Relaxed structures: Ag2HgSiS4

In Ag2HgSiS4, one Hg atom in 4 was replaced by Cu, Zn or Sb. All runs used one cell of 32 atoms, in which the atoms and the lattice relaxed.

Ag2HgSiS4 (Pmn21), relaxed in r2SCAN+D3(BJ)-ATM:
{"group": "Pmn2_1", "cell": {"a": 7.618, "b": 7.008, "c": 6.614}, "sites": [["Ag", "4b", 0.2407, 0.8287, 0.0023], ["Hg", "2a", 0, 0.6327, 0.4869], ["S", "2a", 0, 0.3142, 0.3055], ["S", "2a", 0, 0.6085, 0.8735], ["S", "4b", 0.2258, 0.1717, 0.8792], ["Si", "2a", 0, 0.3238, 0.984]]}

Ag2HgSiS4 (Pmn21), relaxed in PBE0-1/3:
{"group": "Pmn2_1", "cell": {"a": 7.666, "b": 7.083, "c": 6.616}, "sites": [["Ag", "4b", 0.2429, 0.8327, 0.9991], ["Hg", "2a", 0, 0.6332, 0.4875], ["S", "2a", 0, 0.3199, 0.3056], ["S", "2a", 0, 0.6084, 0.8732], ["S", "4b", 0.225, 0.1779, 0.8819], ["Si", "2a", 0, 0.3277, 0.9846]]}

Cu substituting for Hg in Ag2HgSiS4 (Pmn21), 1 in 4, relaxed in r2SCAN:
32
Lattice="0 7.0366 6.571 0 -7.0374 6.5716 7.5222 0.0004 -6.5713" pbc="T T T"
Ag 5.645 1.099 -3.285
S 5.636 -1.337 -2.593
Ag 5.771 -1.208 -0.102
Hg 3.784 2.629 0.045
Ag 1.613 -1.253 0.064
S 5.811 -5.824 0.748
S 1.711 1.214 0.747
S 5.798 1.172 0.805
S 3.765 -2.16 1.226
Ag 1.877 1.099 3.287
Ag 5.652 1.237 3.333
Cu 0 -2.585 3.394
Si 3.705 -2.27 3.361
Si 3.818 4.767 3.361
S 1.886 -1.338 3.978
S 3.711 2.751 4.05
S 3.811 -4.286 4.05
S 5.394 -1.174 4.123
S 2.128 5.863 4.123
S 0 -4.583 4.521
S 0 2.273 4.601
Ag 1.751 -1.208 6.469
Si 0 -4.732 6.64
Ag 5.909 -1.253 6.635
Hg 3.738 2.629 6.617
Si 0 2.26 6.733
S 1.724 1.171 7.376
S 0 -2.761 7.456
S 0 4.176 7.659
S 3.757 -2.16 7.797
Ag 1.87 1.236 9.904
Hg 0 -2.49 10.014

Cu substituting for Hg in Ag2HgSiS4 (Pmn21), 1 in 4, relaxed in PBEsol:
32
Lattice="0 6.9096 6.5026 0 -6.9139 6.507 7.4784 0.0021 -6.5048" pbc="T T T"
Ag 5.614 1.097 -3.253
S 5.617 -1.291 -2.545
Ag 5.704 -1.199 -0.092
Ag 1.63 -1.244 0.039
Hg 3.757 2.555 0.053
S 5.771 -5.743 0.764
S 5.757 1.134 0.816
S 1.707 1.169 0.762
S 3.732 -2.107 1.191
Si 3.682 -2.226 3.334
Ag 1.865 1.095 3.252
Ag 5.618 1.227 3.296
Si 3.796 4.685 3.332
Cu 0 -2.517 3.361
S 3.788 -4.254 4.017
S 1.861 -1.293 3.96
S 3.69 2.658 4.015
S 5.386 -1.136 4.089
S 2.092 5.776 4.087
S 0 -4.512 4.44
S 0 2.206 4.526
Ag 1.774 -1.201 6.413
Ag 5.849 -1.246 6.544
Si 0 -4.651 6.567
Hg 3.722 2.553 6.558
Si 0 2.23 6.668
S 1.722 1.132 7.321
S 0 -2.666 7.363
S 0 4.156 7.587
S 3.746 -2.109 7.696
Ag 1.86 1.225 9.8
Hg 0 -2.456 9.894

Cu substituting for Hg in Ag2HgSiS4 (Pmn21), 1 in 4, relaxed in r2SCAN+D3(BJ)-ATM:
32
Lattice="0 7.0067 6.5411 0 -7.0142 6.5489 7.473 0.0037 -6.545" pbc="T T T"
Ag 5.606 1.099 -3.279
S 5.606 -1.322 -2.582
Ag 5.748 -1.212 -0.102
Hg 3.759 2.625 0.042
Ag 1.588 -1.255 0.062
S 5.765 -5.812 0.745
S 1.708 1.198 0.741
S 5.752 1.156 0.799
S 3.74 -2.142 1.216
Si 3.679 -2.258 3.347
Ag 1.867 1.095 3.266
Ag 5.613 1.235 3.312
Si 3.794 4.753 3.343
Cu 0 -2.578 3.391
S 3.789 -4.268 4.034
S 1.867 -1.326 3.963
S 3.684 2.742 4.03
S 5.359 -1.157 4.112
S 2.114 5.853 4.108
S 0 -4.57 4.505
S 0 2.26 4.579
Ag 1.725 -1.216 6.443
Si 0 -4.724 6.619
Ag 5.885 -1.259 6.607
Hg 3.714 2.621 6.587
Si 0 2.239 6.706
S 1.721 1.152 7.344
S 0 -2.763 7.444
S 0 4.145 7.638
S 3.733 -2.146 7.761
Ag 1.86 1.232 9.857
Hg 0 -2.477 9.996

Zn substituting for Hg in Ag2HgSiS4 (Pmn21), 1 in 4, relaxed in r2SCAN:
32
Lattice="0 7.0475 6.5689 0 -7.0696 6.5922 7.5562 0.011 -6.5805" pbc="T T T"
Ag 5.743 1.125 -3.318
S 5.632 -1.324 -2.573
Ag 5.794 -1.201 -0.074
Hg 3.798 2.63 0.038
Ag 1.678 -1.237 0.05
S 5.847 -5.83 0.747
S 1.709 1.229 0.735
S 5.828 1.184 0.799
S 3.789 -2.195 1.242
Ag 1.813 1.114 3.262
Ag 5.627 1.209 3.308
Zn 0 -2.621 3.433
Si 3.739 -2.318 3.366
Si 3.817 4.741 3.354
S 1.924 -1.335 4.007
S 3.842 -4.32 4.069
S 5.401 -1.186 4.133
S 3.714 2.739 4.057
S 2.155 5.873 4.122
S 0 -4.667 4.528
S 0 2.324 4.624
Ag 1.762 -1.212 6.506
Ag 5.878 -1.248 6.631
Hg 3.758 2.619 6.618
Si 0 -4.737 6.672
Si 0 2.259 6.751
S 1.728 1.173 7.38
S 0 -2.772 7.474
S 0 4.205 7.637
S 3.767 -2.206 7.822
Ag 1.93 1.198 9.889
Hg 0 -2.484 10.038

Zn substituting for Hg in Ag2HgSiS4 (Pmn21), 1 in 4, relaxed in PBEsol:
32
Lattice="0 6.9127 6.5067 0 -6.9304 6.5255 7.528 0.0088 -6.5161" pbc="T T T"
Ag 5.704 1.127 -3.29
S 5.609 -1.267 -2.53
Ag 5.749 -1.194 -0.077
Ag 1.713 -1.231 0.034
Hg 3.781 2.55 0.05
S 5.819 -5.741 0.76
S 5.8 1.142 0.812
S 1.709 1.18 0.75
S 3.777 -2.137 1.208
Ag 1.824 1.118 3.226
Si 3.732 -2.269 3.339
Ag 5.615 1.208 3.273
Si 3.796 4.652 3.33
Zn 0 -2.541 3.39
S 3.826 -4.281 4.038
S 1.919 -1.276 3.986
S 3.702 2.64 4.029
S 5.407 -1.143 4.103
S 2.121 5.779 4.093
S 0 -4.591 4.454
S 0 2.243 4.548
Ag 1.779 -1.203 6.439
Si 0 -4.643 6.606
Ag 5.815 -1.239 6.55
Hg 3.747 2.541 6.566
Si 0 2.222 6.684
S 1.728 1.133 7.328
S 0 -2.666 7.392
S 0 4.185 7.545
S 3.751 -2.146 7.724
Ag 1.913 1.199 9.789
Hg 0 -2.441 9.93

Zn substituting for Hg in Ag2HgSiS4 (Pmn21), 1 in 4, relaxed in r2SCAN+D3(BJ)-ATM:
32
Lattice="0 7.0158 6.5416 0 -7.0432 6.5707 7.5083 0.0137 -6.5561" pbc="T T T"
Ag 5.707 1.122 -3.312
S 5.601 -1.309 -2.563
Ag 5.768 -1.205 -0.078
Ag 1.65 -1.238 0.05
Hg 3.776 2.624 0.034
S 5.802 -5.815 0.745
S 1.707 1.215 0.731
S 5.784 1.168 0.795
S 3.764 -2.177 1.234
Ag 1.801 1.108 3.244
Ag 5.59 1.207 3.29
Si 3.793 4.724 3.338
Zn 0 -2.612 3.426
Si 3.716 -2.305 3.353
S 1.907 -1.323 3.994
S 3.686 2.727 4.039
S 3.822 -4.303 4.054
S 5.368 -1.17 4.124
S 2.141 5.859 4.11
S 0 -4.651 4.514
S 0 2.312 4.604
Ag 1.74 -1.218 6.478
Ag 5.859 -1.251 6.606
Hg 3.733 2.611 6.59
Si 0 -4.726 6.653
Si 0 2.237 6.726
S 1.725 1.154 7.351
S 0 -2.769 7.461
S 0 4.175 7.616
S 3.744 -2.191 7.79
Ag 1.918 1.194 9.846
Hg 0 -2.468 10.016

Zn substituting for Hg in Ag2HgSiS4 (Pmn21), 1 in 4, relaxed in PBE0-1/3:
32
Lattice="0 7.0846 6.5669 0 -7.0925 6.5748 7.5822 0.004 -6.5708" pbc="T T T"
Ag 5.724 1.131 -3.29
S 5.627 -1.346 -2.58
Ag 5.783 -1.176 -0.06
Ag 1.76 -1.22 0.054
Hg 3.803 2.613 0.062
S 5.879 -5.825 0.738
S 1.704 1.264 0.734
S 5.861 1.233 0.789
S 3.812 -2.252 1.246
S 3.77 4.837 1.242
Ag 1.858 1.127 3.281
Ag 5.653 1.197 3.32
Zn 0 -2.622 3.404
Si 3.758 -2.338 3.365
Si 3.824 4.75 3.361
S 1.955 -1.35 3.991
S 3.835 -4.326 4.088
S 5.44 -1.233 4.097
S 3.747 2.762 4.084
S 2.143 5.856 4.093
S 0 -4.671 4.517
S 0 2.344 4.608
Ag 1.8 -1.18 6.511
Ag 5.822 -1.224 6.625
Hg 3.779 2.609 6.633
Si 0 -4.732 6.651
Si 0 2.313 6.73
S 0 -2.769 7.44
S 1.721 1.229 7.36
S 0 4.257 7.591
Ag 1.929 1.193 9.891
Hg 0 -2.526 9.982

Sb substituting for Hg in Ag2HgSiS4 (Pmn21), 1 in 4, spin-polarized, relaxed in r2SCAN:
32
Lattice="0 6.9083 6.6739 0 -6.8059 6.5692 7.979 -0.0512 -6.6215" pbc="T T T"
Ag 5.933 1.17 -3.528
S 5.367 -1.093 -2.406
Ag 1.867 -1.301 0.002
Ag 6.092 -1.285 0.008
Hg 4.168 2.503 0.061
S 6.203 -5.659 0.564
S 1.776 1.199 0.616
S 6.229 1.129 0.837
S 4.003 -2.143 1.255
S 3.976 4.715 1.308
Ag 2.046 1.221 3.093
Si 4.161 -2.224 3.384
Ag 6.043 1.302 3.363
Si 3.818 4.633 3.436
Sb 0 -1.796 3.94
S 4.037 -4.242 4.067
S 5.928 -1.216 4.06
S 3.942 2.616 4.119
S 2.051 5.641 4.113
S 2.612 -1.042 4.215
S 0 -4.271 4.488
S 0 1.891 4.572
Ag 6.112 -1.25 6.623
Ag 1.887 -1.234 6.629
Si 0 -4.538 6.669
Si 0 2.203 6.713
Hg 3.811 2.554 6.683
S 0 -2.611 7.538
S 1.75 1.18 7.458
S 0 4.145 7.479
Ag 1.936 1.353 9.985
Hg 0 -2.611 10.145

Sb substituting for Hg in Ag2HgSiS4 (Pmn21), 1 in 4, spin-polarized, relaxed in PBEsol:
32
Lattice="0 6.7477 6.5453 0 -6.7099 6.507 7.9272 -0.0189 -6.5261" pbc="T T T"
Ag 5.923 1.206 -3.482
S 5.322 -1.005 -2.391
Ag 6.138 -1.26 -0.071
Hg 4.109 2.43 0.034
Ag 1.906 -1.35 0.065
S 6.143 -5.598 0.591
S 1.784 1.13 0.61
S 6.167 1.096 0.832
S 4.056 -2.07 1.19
Ag 2.004 1.225 3.044
Si 4.153 -2.194 3.327
Ag 6.025 1.244 3.314
Si 3.774 4.535 3.346
Sb 0 -1.724 3.943
S 3.996 -4.217 3.994
S 3.931 2.512 4.013
S 5.9 -1.188 4.076
S 2.605 -0.986 4.135
S 2.027 5.541 4.095
S 0 -4.24 4.409
S 0 1.809 4.487
Ag 1.789 -1.241 6.455
Si 0 -4.519 6.584
Ag 6.021 -1.332 6.591
Si 0 2.144 6.637
Hg 3.818 2.449 6.56
S 1.76 1.115 7.358
S 0 4.086 7.445
S 0 -2.586 7.465
S 3.871 -2.051 7.716
Ag 1.903 1.263 9.84
Hg 0 -2.59 10.035

Sb substituting for Hg in Ag2HgSiS4 (Pmn21), 1 in 4, spin-polarized, relaxed in r2SCAN+D3(BJ)-ATM:
32
Lattice="0 6.8643 6.6312 0 -6.7754 6.5406 7.9321 -0.0444 -6.5859" pbc="T T T"
Ag 5.897 1.19 -3.538
S 5.319 -1.051 -2.396
Ag 1.855 -1.321 0.01
Ag 6.08 -1.29 -0.015
Hg 4.142 2.475 0.065
S 6.163 -5.641 0.541
S 1.769 1.179 0.586
S 6.185 1.106 0.844
S 3.992 -2.125 1.241
S 3.94 4.695 1.286
Ag 2.035 1.235 3.048
Si 4.144 -2.208 3.365
Ag 6.018 1.291 3.36
Si 3.788 4.612 3.41
Sb 0 -1.735 3.932
S 4.012 -4.219 4.047
S 5.908 -1.208 4.048
S 3.92 2.601 4.092
S 2.024 5.612 4.093
S 2.613 -1.007 4.19
S 0 -4.219 4.451
S 0 1.849 4.556
Si 0 -4.519 6.62
Ag 6.078 -1.277 6.596
Ag 1.852 -1.246 6.571
Si 0 2.171 6.693
Hg 3.79 2.52 6.651
S 1.748 1.15 7.43
S 0 -2.613 7.521
S 0 4.104 7.478
Ag 1.914 1.336 9.946
Hg 0 -2.63 10.114

Sb substituting for Hg in Ag2HgSiS4 (Pmn21), 1 in 4, spin-polarized, relaxed in PBE0-1/3:
32
Lattice="0 6.9862 6.702 0 -6.8345 6.5471 7.9733 -0.0758 -6.6245" pbc="T T T"
Ag 5.918 1.111 -3.455
S 5.397 -1.196 -2.414
Ag 1.867 -1.253 -0.019
Ag 6.018 -1.236 0.069
Hg 4.117 2.516 0.086
S 6.208 -5.665 0.58
S 1.765 1.245 0.658
S 6.225 1.193 0.804
S 3.969 -2.205 1.262
S 4.005 4.706 1.339
Ag 2.056 1.187 3.17
Ag 6.015 1.321 3.343
Si 4.149 -2.259 3.382
Si 3.825 4.651 3.46
Sb 0 -1.884 3.888
S 5.908 -1.236 4.022
S 4.038 -4.261 4.085
S 2.065 5.675 4.1
S 2.576 -1.12 4.21
S 3.935 2.65 4.162
S 0 -4.308 4.497
S 0 1.997 4.552
Ag 6.107 -1.177 6.605
Si 0 -4.52 6.673
Ag 1.955 -1.16 6.693
Si 0 2.282 6.682
Hg 3.856 2.592 6.711
S 1.748 1.268 7.429
S 0 4.215 7.437
S 0 -2.581 7.487
Ag 1.959 1.397 9.968
Hg 0 -2.553 10.079
